Relaxed structures from a DFT study of SiF4 adsorbed on bare TiN(100)

They can include metastable forms and reference structures, such as a clean host or a free molecule. Learned potentials proposed many of the starting structures, and made any amorphous part.

A slab (F4N52SiTi52), relaxed in r2SCAN+rVV10 with the first 52 atoms held:
109
Lattice="10.77 0 0 0 10.77 0 0 0 23" pbc="T T F"
N 0 0 5
Ti 2.071 0.414 5
N 4.142 0.828 5
Ti 6.213 1.243 5
N 8.285 1.657 5
Ti 10.356 2.071 5
N 1.657 2.485 5
Ti 3.728 2.9 5
N 5.799 3.314 5
Ti 7.87 3.728 5
N 9.941 4.142 5
Ti 1.243 4.557 5
N 3.314 4.971 5
Ti 5.385 5.385 5
N 7.456 5.799 5
Ti 9.527 6.213 5
N 0.828 6.628 5
Ti 2.9 7.042 5
N 4.971 7.456 5
Ti 7.042 7.87 5
N 9.113 8.285 5
Ti 0.414 8.699 5
N 2.485 9.113 5
Ti 4.557 9.527 5
N 6.628 9.941 5
Ti 8.699 10.356 5
Ti 0 0 7.112
N 2.071 0.414 7.112
Ti 4.142 0.828 7.112
N 6.213 1.243 7.112
Ti 8.285 1.657 7.112
N 10.356 2.071 7.112
Ti 1.657 2.485 7.112
N 3.728 2.9 7.112
Ti 5.799 3.314 7.112
N 7.87 3.728 7.112
Ti 9.941 4.142 7.112
N 1.243 4.557 7.112
Ti 3.314 4.971 7.112
N 5.385 5.385 7.112
Ti 7.456 5.799 7.112
N 9.527 6.213 7.112
Ti 0.828 6.628 7.112
N 2.9 7.042 7.112
Ti 4.971 7.456 7.112
N 7.042 7.87 7.112
Ti 9.113 8.285 7.112
N 0.414 8.699 7.112
Ti 2.485 9.113 7.112
N 4.557 9.527 7.112
Ti 6.628 9.941 7.112
N 8.699 10.356 7.112
N -0.001 -0.001 9.235
Ti 2.072 0.427 9.224
N 4.141 0.831 9.234
Ti 6.212 1.233 9.21
N 8.287 1.658 9.234
Ti 10.364 2.089 9.231
N 1.654 2.486 9.247
Ti 3.71 2.907 9.23
N 5.8 3.313 9.235
Ti 7.883 3.727 9.223
N 9.942 4.145 9.247
Ti 1.243 4.557 9.236
N 3.313 4.968 9.247
Ti 5.372 5.386 9.224
N 7.455 5.8 9.235
Ti 9.545 6.206 9.23
N 0.831 6.627 9.247
Ti 2.892 7.024 9.23
N 4.968 7.455 9.234
Ti 7.043 7.88 9.211
N 9.114 8.282 9.234
Ti 0.413 8.686 9.223
N 2.486 9.114 9.235
Ti 4.566 9.526 9.21
N 6.628 9.941 9.231
Ti 8.689 10.357 9.211
Ti 4.16 0.831 11.224
Ti 8.287 1.639 11.224
Ti 5.826 3.303 11.224
Ti 7.429 5.81 11.224
Ti 4.969 7.474 11.224
Ti 9.095 8.283 11.224
Ti 2.496 9.14 11.224
Ti 6.628 9.942 11.226
Ti 10.759 10.743 11.224
N 10.345 2.058 11.349
Ti 1.668 2.357 11.273
N 3.741 2.889 11.349
Ti 9.813 4.131 11.273
Ti 3.442 4.982 11.273
N 9.514 6.224 11.349
Ti 0.817 6.756 11.273
N 2.91 7.055 11.349
N 2.08 0.398 11.394
N 6.214 1.233 11.373
N 7.855 3.72 11.394
N 1.243 4.557 11.437
N 5.401 5.394 11.394
N 7.041 7.88 11.373
N 0.406 8.715 11.394
N 4.566 9.528 11.373
N 8.689 10.355 11.373
Si 1.242 4.557 13.143
F 1.559 2.951 13.5
F 10.409 4.24 13.505
F 2.845 4.873 13.506
F 0.925 6.162 13.5

A slab (F4N52SiTi52), relaxed in rev-vdW-DF2 with the first 52 atoms held:
109
Lattice="10.7851 0 0 0 10.7851 0 0 0 23.0322" pbc="T T F"
N 0 0 5.007
Ti 2.074 0.415 5.007
N 4.148 0.829 5.007
Ti 6.222 1.245 5.007
N 8.297 1.659 5.007
Ti 10.37 2.074 5.007
N 1.659 2.489 5.007
Ti 3.733 2.904 5.007
N 5.807 3.319 5.007
Ti 7.881 3.733 5.007
N 9.955 4.148 5.007
Ti 1.245 4.563 5.007
N 3.319 4.978 5.007
Ti 5.393 5.393 5.007
N 7.466 5.807 5.007
Ti 9.54 6.222 5.007
N 0.829 6.637 5.007
Ti 2.904 7.052 5.007
N 4.978 7.466 5.007
Ti 7.052 7.881 5.007
N 9.126 8.297 5.007
Ti 0.415 8.711 5.007
N 2.489 9.126 5.007
Ti 4.563 9.54 5.007
N 6.637 9.955 5.007
Ti 8.711 10.37 5.007
Ti 0 0 7.122
N 2.074 0.415 7.122
Ti 4.148 0.829 7.122
N 6.222 1.245 7.122
Ti 8.297 1.659 7.122
N 10.37 2.074 7.122
Ti 1.659 2.489 7.122
N 3.733 2.904 7.122
Ti 5.807 3.319 7.122
N 7.881 3.733 7.122
Ti 9.955 4.148 7.122
N 1.245 4.563 7.122
Ti 3.319 4.978 7.122
N 5.393 5.393 7.122
Ti 7.466 5.807 7.122
N 9.54 6.222 7.122
Ti 0.829 6.637 7.122
N 2.904 7.052 7.122
Ti 4.978 7.466 7.122
N 7.052 7.881 7.122
Ti 9.126 8.297 7.122
N 0.415 8.711 7.122
Ti 2.489 9.126 7.122
N 4.563 9.54 7.122
Ti 6.637 9.955 7.122
N 8.711 10.37 7.122
Ti 2.075 0.426 9.232
N 4.147 0.832 9.247
Ti 6.221 1.236 9.22
N 8.298 1.66 9.247
Ti 10.378 2.091 9.239
Ti 3.716 2.911 9.239
N 5.808 3.317 9.248
Ti 7.893 3.733 9.232
Ti 1.244 4.563 9.249
Ti 5.381 5.393 9.232
N 7.465 5.808 9.248
Ti 9.558 6.215 9.239
Ti 2.896 7.035 9.239
N 4.976 7.466 9.247
Ti 7.052 7.89 9.22
N 9.126 8.294 9.247
Ti 0.414 8.699 9.232
N 2.49 9.127 9.248
Ti 4.571 9.54 9.22
N 6.637 9.955 9.245
Ti 8.703 10.371 9.22
N 10.784 10.784 9.248
N 1.657 2.489 9.26
N 9.956 4.151 9.26
N 3.318 4.975 9.26
N 0.832 6.637 9.259
Ti 4.166 0.831 11.238
Ti 8.297 1.641 11.238
Ti 5.832 3.307 11.238
Ti 7.442 5.819 11.238
Ti 4.977 7.485 11.238
Ti 9.108 8.295 11.238
Ti 2.5 9.151 11.238
Ti 6.637 9.956 11.241
Ti 10.774 10.76 11.238
Ti 1.671 2.365 11.285
Ti 9.832 4.136 11.285
Ti 3.442 4.99 11.285
Ti 0.817 6.761 11.285
N 2.082 0.4 11.406
N 6.222 1.235 11.387
N 10.36 2.061 11.363
N 3.746 2.894 11.363
N 7.866 3.725 11.405
N 5.408 5.4 11.405
N 9.528 6.232 11.363
N 2.914 7.064 11.363
N 7.052 7.891 11.387
N 0.407 8.726 11.406
N 4.572 9.54 11.387
N 8.702 10.37 11.387
N 1.244 4.563 11.467
Si 1.244 4.563 13.188
F 1.564 2.942 13.546
F 0.924 6.184 13.546
F 10.411 4.244 13.551
F 2.862 4.882 13.552

A slab (F4N52SiTi52), relaxed in vdW-DF2 with the first 52 atoms held:
109
Lattice="11.0371 0 0 0 11.0371 0 0 0 23.5704" pbc="T T F"
N 0 0 5.124
Ti 2.122 0.424 5.124
N 4.245 0.849 5.124
Ti 6.367 1.274 5.124
N 8.491 1.698 5.124
Ti 10.613 2.122 5.124
N 1.698 2.547 5.124
Ti 3.821 2.972 5.124
N 5.943 3.396 5.124
Ti 8.065 3.821 5.124
N 10.188 4.245 5.124
Ti 1.274 4.67 5.124
N 3.396 5.094 5.124
Ti 5.519 5.519 5.124
N 7.641 5.943 5.124
Ti 9.763 6.367 5.124
N 0.849 6.792 5.124
Ti 2.972 7.217 5.124
N 5.094 7.641 5.124
Ti 7.217 8.065 5.124
N 9.339 8.491 5.124
Ti 0.424 8.915 5.124
N 2.547 9.339 5.124
Ti 4.67 9.763 5.124
N 6.792 10.188 5.124
Ti 8.915 10.613 5.124
Ti 0 0 7.288
N 2.122 0.424 7.288
Ti 4.245 0.849 7.288
N 6.367 1.274 7.288
Ti 8.491 1.698 7.288
N 10.613 2.122 7.288
Ti 1.698 2.547 7.288
N 3.821 2.972 7.288
Ti 5.943 3.396 7.288
N 8.065 3.821 7.288
Ti 10.188 4.245 7.288
N 1.274 4.67 7.288
Ti 3.396 5.094 7.288
N 5.519 5.519 7.288
Ti 7.641 5.943 7.288
N 9.763 6.367 7.288
Ti 0.849 6.792 7.288
N 2.972 7.217 7.288
Ti 5.094 7.641 7.288
N 7.217 8.065 7.288
Ti 9.339 8.491 7.288
N 0.424 8.915 7.288
Ti 2.547 9.339 7.288
N 4.67 9.763 7.288
Ti 6.792 10.188 7.288
N 8.915 10.613 7.288
Ti 2.123 0.438 9.446
Ti 6.367 1.264 9.432
Ti 8.079 3.82 9.446
Ti 5.505 5.519 9.446
Ti 7.217 8.075 9.432
Ti 0.424 8.901 9.446
Ti 4.68 9.763 9.432
Ti 8.905 10.613 9.432
N 4.245 0.852 9.472
N 8.493 1.698 9.472
Ti 10.624 2.145 9.464
N 1.695 2.548 9.49
Ti 3.798 2.983 9.464
N 5.946 3.394 9.473
N 10.189 4.248 9.49
Ti 1.273 4.67 9.467
N 3.395 5.091 9.49
N 7.638 5.945 9.473
Ti 9.786 6.356 9.463
N 0.852 6.791 9.49
Ti 2.96 7.194 9.464
N 5.091 7.641 9.472
N 9.339 8.487 9.472
N 2.549 9.342 9.473
N 6.792 10.188 9.469
N 11.035 11.035 9.473
Ti 4.274 0.855 11.506
Ti 8.496 1.669 11.506
Ti 5.983 3.377 11.505
Ti 7.601 5.962 11.505
Ti 5.088 7.67 11.506
Ti 9.31 8.484 11.506
Ti 2.566 9.379 11.505
Ti 6.792 10.188 11.509
Ti 11.018 10.997 11.505
N 6.369 1.263 11.641
N 10.6 2.104 11.615
Ti 1.703 2.393 11.563
N 3.839 2.959 11.615
Ti 10.034 4.24 11.563
Ti 3.55 5.099 11.563
N 9.745 6.38 11.615
Ti 0.844 6.946 11.563
N 2.985 7.235 11.615
N 7.215 8.077 11.642
N 4.68 9.765 11.642
N 8.904 10.611 11.642
N 2.131 0.409 11.666
N 8.05 3.812 11.666
N 1.273 4.67 11.749
N 5.534 5.527 11.666
N 0.416 8.93 11.666
Si 1.273 4.67 13.469
F 1.593 3.029 13.842
F 10.672 4.35 13.847
F 2.911 4.989 13.848
F 0.953 6.311 13.842
